Relaxed point defects in W3S5Se (Cc)

Each is one defect in a periodic cell, named by the atoms that it adds and removes. Nearby atoms may have rearranged, and its site needn't be the most stable one. Unless it was free, the lattice is the bulk crystal's, which may come from another functional.

One interstitial H atom (HS30Se6W18, charge -1), loosely relaxed in r2SCAN+rVV10:
55
Lattice="4.7849 -8.2873 0.003 4.7849 8.2873 0.003 -3.181 0 12.6404" pbc="T T T"
S 4.772 -5.989 1.634
S 3.205 -3.236 1.575
S 6.388 -3.228 1.608
S 4.787 -0.465 1.629
S 7.968 -0.469 1.616
S 1.581 -0.445 1.568
S 3.19 2.3 1.604
S 6.365 2.306 1.616
S 4.757 5.045 1.638
W 1.612 -2.294 3.081
W 4.779 -2.327 3.144
W 3.163 0.459 3.146
W 3.171 -5.045 3.163
W 0.003 0.447 3.157
W 6.388 0.474 3.168
W 1.604 3.227 3.167
W 4.758 3.219 3.198
W 3.172 5.975 3.198
S 3.146 -3.211 4.693
S 6.356 -3.239 4.731
S 1.575 -0.507 4.692
S 7.969 -0.456 4.723
S 3.164 2.272 4.72
S 6.373 2.298 4.724
Se 4.77 -5.99 4.876
Se 4.768 -0.475 4.865
Se 4.661 5.003 5.008
H 3.467 4.333 5.966
S 1.611 -2.299 7.931
S 4.795 -2.305 7.93
S 0.01 0.459 7.93
S 6.395 0.464 7.935
S 1.621 3.23 7.921
S 4.797 3.219 7.934
S 3.199 -5.068 7.965
S 3.199 0.459 7.965
S 3.198 5.993 7.969
W 1.587 -6 9.502
W 0.022 -3.237 9.488
W 3.198 -3.214 9.492
W 1.583 -0.476 9.494
W 4.812 -0.476 9.493
W -1.588 -0.445 9.499
W 0.031 2.291 9.492
W 3.198 2.316 9.491
W 1.588 5.05 9.491
S 1.608 -2.303 11.046
S 4.792 -2.301 11.047
S 0.011 0.467 11.049
S 1.611 3.227 11.048
S 6.387 0.46 11.056
S 4.791 3.226 11.05
Se 3.203 -5.067 11.207
Se 3.2 0.456 11.207
Se 3.198 5.983 11.21

One interstitial H atom (HS80Se16W48, charge +1), loosely relaxed in r2SCAN+rVV10:
145
Lattice="-6.3887 0 -12.6464 9.5697 -11.0498 0.0061 -9.5697 -11.0498 -0.0061" pbc="T T T"
S -6.358 -19.775 -11.008
S -7.979 -17.021 -11.032
S -4.784 -17.021 -11.024
S -1.601 -17.035 -10.99
S -9.578 -14.265 -11.025
S -6.386 -14.269 -10.99
S -3.189 -14.267 -11.022
S -0.008 -14.273 -11.023
S -14.354 -11.507 -11.036
S -11.174 -11.508 -10.993
S -7.979 -11.509 -11.025
S -4.789 -11.503 -11.023
S -1.608 -11.51 -10.995
S 1.591 -11.536 -11.031
S -12.756 -8.744 -11.03
S -9.573 -8.743 -11.028
S -6.39 -8.747 -10.993
S -3.201 -8.744 -11.024
S -0.032 -8.724 -11.033
S -7.979 -5.986 -11.027
S -4.793 -5.981 -11.025
S -1.611 -5.976 -10.99
S -6.387 -3.229 -10.994
S -3.198 -3.218 -11.022
W -4.761 -18.855 -9.462
W -9.567 -16.104 -9.465
W -6.385 -16.132 -9.461
W -3.206 -16.098 -9.459
W 0.006 -16.107 -9.46
W -11.176 -13.368 -9.463
W -1.598 -13.366 -9.457
W 1.573 -13.358 -9.456
W -7.997 -13.341 -9.462
W -4.775 -13.34 -9.462
W -12.784 -10.576 -9.465
W -9.563 -10.578 -9.465
W -6.387 -10.606 -9.461
W -3.209 -10.576 -9.459
W -0.015 -10.588 -9.46
W 3.206 -10.616 -9.456
W -11.167 -7.844 -9.464
W -7.997 -7.816 -9.463
W -4.783 -7.816 -9.463
W -1.621 -7.833 -9.458
W 1.573 -7.785 -9.457
W -6.388 -5.085 -9.462
W -3.219 -5.05 -9.459
W -4.784 -2.29 -9.463
H 1.596 -9.66 -9.427
S -3.189 -19.791 -7.903
S -7.983 -17.019 -7.901
S -4.785 -17.023 -7.904
S -9.579 -14.267 -7.91
S -3.194 -14.265 -7.904
S -0.009 -14.276 -7.901
S -7.983 -11.506 -7.908
S -4.791 -11.505 -7.907
S 1.587 -11.538 -7.888
S 4.783 -11.509 -7.893
S -9.574 -8.745 -7.908
S -3.207 -8.741 -7.903
S -0.038 -8.725 -7.888
S -7.984 -5.984 -7.907
S -4.795 -5.984 -7.905
S -3.203 -3.216 -7.905
Se -1.599 -17.03 -7.742
Se -6.385 -14.264 -7.747
Se -11.171 -11.503 -7.749
Se -1.608 -11.507 -7.735
Se -6.39 -8.743 -7.746
Se 3.209 -8.724 -7.727
Se -1.61 -5.971 -7.741
Se -6.386 -3.226 -7.744
S -4.783 -18.876 -4.705
S -1.595 -18.881 -4.703
S -6.38 -16.119 -4.707
S -3.193 -16.114 -4.671
S 0.001 -16.114 -4.702
S -7.978 -13.352 -4.674
S -4.783 -13.352 -4.705
S -1.596 -13.356 -4.703
S 1.592 -13.352 -4.667
S 4.786 -13.352 -4.699
S -9.568 -10.589 -4.708
S -6.38 -10.594 -4.707
S -3.193 -10.589 -4.671
S 0.001 -10.59 -4.702
S 3.189 -10.594 -4.701
S 6.377 -10.589 -4.664
S -7.978 -7.827 -4.674
S -4.783 -7.827 -4.706
S -1.596 -7.831 -4.703
S 1.592 -7.827 -4.668
S -6.38 -5.069 -4.707
S -3.193 -5.064 -4.671
S 0.001 -5.065 -4.702
S -1.595 -2.307 -4.704
W -3.191 -19.778 -3.142
W -0.015 -19.807 -3.14
W -4.8 -17.044 -3.143
W -1.581 -17.044 -3.144
W 1.594 -17.015 -3.139
W -6.366 -14.282 -3.147
W -3.191 -14.253 -3.142
W -0.016 -14.282 -3.139
W 3.203 -14.283 -3.14
W -7.976 -11.491 -3.145
W -4.8 -11.519 -3.143
W -1.582 -11.52 -3.143
W 1.594 -11.491 -3.139
W 4.769 -11.52 -3.137
W -6.366 -8.758 -3.147
W -0.016 -8.757 -3.14
W 3.204 -8.757 -3.14
W -3.191 -8.728 -3.142
W -4.8 -5.995 -3.143
W -1.581 -5.995 -3.144
W 1.594 -5.966 -3.139
W -3.191 -3.204 -3.142
W -0.015 -3.232 -3.14
W -1.581 -0.471 -3.144
S -1.597 -18.878 -1.588
S -0.004 -16.116 -1.586
S 3.187 -16.116 -1.584
S -4.789 -13.354 -1.589
S -1.598 -13.353 -1.587
S 4.781 -13.354 -1.584
S -9.573 -10.592 -1.593
S -6.382 -10.591 -1.591
S -0.004 -10.591 -1.586
S 3.187 -10.591 -1.585
S -4.789 -7.829 -1.589
S -1.598 -7.828 -1.588
S 4.781 -7.829 -1.583
S -0.004 -5.067 -1.587
S 3.187 -5.065 -1.584
S -1.598 -2.304 -1.588
Se 1.593 -18.879 -1.428
Se -3.193 -16.117 -1.43
Se -7.978 -13.355 -1.434
Se 1.592 -13.355 -1.426
Se -3.193 -10.593 -1.429
Se 6.377 -10.593 -1.425
Se 1.591 -7.83 -1.427
Se -3.193 -5.068 -1.43

One interstitial H atom (HS80Se16W48, atomic moments summing to 0.9 μB), relaxed in r2SCAN+rVV10:
145
Lattice="-6.3887 0 -12.6464 9.5697 -11.0498 0.0061 -9.5697 -11.0498 -0.0061" pbc="T T T"
S -7.981 -17.018 -11.052
S -14.317 -11.524 -11.084
S -0.059 -8.713 -11.051
S -6.379 -19.789 -11.008
S -4.793 -17.03 -11.033
S -1.606 -17.033 -10.998
S -9.575 -14.265 -11.036
S -6.387 -14.269 -11
S -3.192 -14.268 -11.032
S -0.007 -14.262 -11.032
S -11.165 -11.508 -11.004
S -7.975 -11.508 -11.036
S -4.79 -11.499 -11.032
S -1.61 -11.506 -11.008
S 1.59 -11.521 -11.04
S -12.76 -8.748 -11.038
S -9.576 -8.741 -11.038
S -6.396 -8.743 -11.003
S -3.212 -8.739 -11.035
S -7.982 -5.979 -11.036
S -4.796 -5.974 -11.036
S -1.614 -5.968 -11.003
S -6.386 -3.22 -11.004
S -3.192 -3.217 -11.032
W -4.769 -18.864 -9.475
W -9.561 -16.102 -9.477
W -6.392 -16.13 -9.471
W -3.215 -16.101 -9.47
W 0.004 -16.099 -9.471
W -11.169 -13.365 -9.474
W -1.602 -13.357 -9.468
W -7.997 -13.339 -9.472
W -4.775 -13.336 -9.473
W 1.576 -13.348 -9.469
W 3.283 -10.671 -9.472
W -12.781 -10.587 -9.476
W -9.555 -10.576 -9.477
W -6.388 -10.6 -9.471
W -3.21 -10.572 -9.47
W -0.032 -10.556 -9.472
H 1.623 -9.651 -9.454
W -11.171 -7.843 -9.475
W -8.002 -7.812 -9.474
W -4.79 -7.809 -9.474
W -1.633 -7.821 -9.469
W 1.525 -7.77 -9.471
W -6.389 -5.076 -9.472
W -3.218 -5.047 -9.47
W -4.772 -2.278 -9.475
S -3.196 -19.795 -7.918
S -7.987 -17.02 -7.904
S -4.795 -17.034 -7.918
S -9.577 -14.269 -7.92
S -3.198 -14.266 -7.917
S -0.007 -14.266 -7.915
S -7.98 -11.506 -7.919
S -4.792 -11.502 -7.918
S 1.586 -11.52 -7.907
S 4.816 -11.526 -7.869
S -9.577 -8.744 -7.92
S -3.217 -8.735 -7.914
S -0.06 -8.715 -7.897
S -7.987 -5.977 -7.921
S -4.799 -5.977 -7.917
S -3.199 -3.214 -7.918
Se -1.605 -17.03 -7.757
Se -6.386 -14.266 -7.759
Se -11.164 -11.505 -7.762
Se -6.395 -8.74 -7.758
Se 3.187 -8.74 -7.753
Se -1.615 -5.965 -7.751
Se -6.387 -3.218 -7.758
Se -1.607 -11.502 -7.746
S -4.785 -18.877 -4.716
S -1.598 -18.881 -4.712
S -6.383 -16.119 -4.717
S -3.195 -16.114 -4.681
S 0 -16.114 -4.711
S -7.979 -13.351 -4.684
S -4.784 -13.352 -4.716
S -1.597 -13.356 -4.713
S 1.59 -13.352 -4.678
S 4.785 -13.352 -4.708
S -9.569 -10.59 -4.717
S -6.383 -10.594 -4.716
S -3.195 -10.588 -4.68
S 0.001 -10.589 -4.711
S 3.187 -10.594 -4.71
S 6.376 -10.589 -4.674
S -7.98 -7.827 -4.683
S -4.785 -7.827 -4.715
S -1.599 -7.83 -4.713
S 1.589 -7.827 -4.677
S -6.383 -5.068 -4.715
S -3.196 -5.064 -4.679
S -0.001 -5.065 -4.712
S -1.598 -2.306 -4.713
W -3.194 -19.78 -3.15
W -4.805 -17.045 -3.153
W -1.583 -17.044 -3.152
W -6.367 -14.282 -3.156
W -3.193 -14.255 -3.151
W -7.978 -11.493 -3.153
W -4.804 -11.52 -3.153
W -1.583 -11.52 -3.153
W -6.368 -8.757 -3.156
W -4.805 -5.995 -3.152
W -1.583 -5.994 -3.152
W -0.019 -3.233 -3.15
W -1.582 -0.47 -3.152
W -0.018 -19.807 -3.148
W 1.591 -17.018 -3.146
W -0.019 -14.282 -3.149
W 3.202 -14.282 -3.148
W 1.592 -11.493 -3.147
W 4.766 -11.519 -3.146
W -0.02 -8.757 -3.149
W 3.202 -8.757 -3.15
W -3.194 -8.729 -3.15
W 1.591 -5.968 -3.148
W -3.193 -3.205 -3.149
S -1.599 -18.877 -1.596
S -0.006 -16.115 -1.595
S 3.185 -16.114 -1.592
S -4.791 -13.353 -1.599
S -1.599 -13.352 -1.597
S 4.78 -13.352 -1.591
S -9.574 -10.591 -1.6
S -6.384 -10.59 -1.599
S -0.005 -10.59 -1.595
S 3.186 -10.589 -1.593
S -4.791 -7.828 -1.598
S -1.6 -7.827 -1.596
S 4.779 -7.827 -1.592
S -0.006 -5.065 -1.595
S 3.185 -5.065 -1.594
S -1.598 -2.303 -1.595
Se 1.591 -18.879 -1.434
Se -3.195 -16.116 -1.439
Se -7.979 -13.355 -1.441
Se 1.59 -13.354 -1.434
Se -3.195 -10.591 -1.438
Se 6.376 -10.591 -1.432
Se 1.59 -7.828 -1.435
Se -3.195 -5.066 -1.437
